Relaxed crystal structures

Cd2As2O7 (C2/m), relaxed in HSE06:
{"group": "C2/m", "cell": {"a": 6.99, "b": 9.125, "c": 4.89, "beta": 102.08}, "sites": [["Cd", "4g", 0, 0.3057, 0], ["As", "4i", 0.2254, 0, 0.408], ["O", "2c", 0, 0, 0.5], ["O", "4i", 0.385, 0, 0.7134], ["O", "8j", 0.2329, 0.1526, 0.222]]}

Ca2As2O7 (C2/m), relaxed in HSE06:
{"group": "C2/m", "cell": {"a": 7.056, "b": 9.36, "c": 4.929, "beta": 101.66}, "sites": [["Ca", "4g", 0, 0.3079, 0], ["As", "4i", 0.2247, 0, 0.4082], ["O", "2c", 0, 0, 0.5], ["O", "4i", 0.3802, 0, 0.7107], ["O", "8j", 0.2322, 0.1482, 0.2232]]}
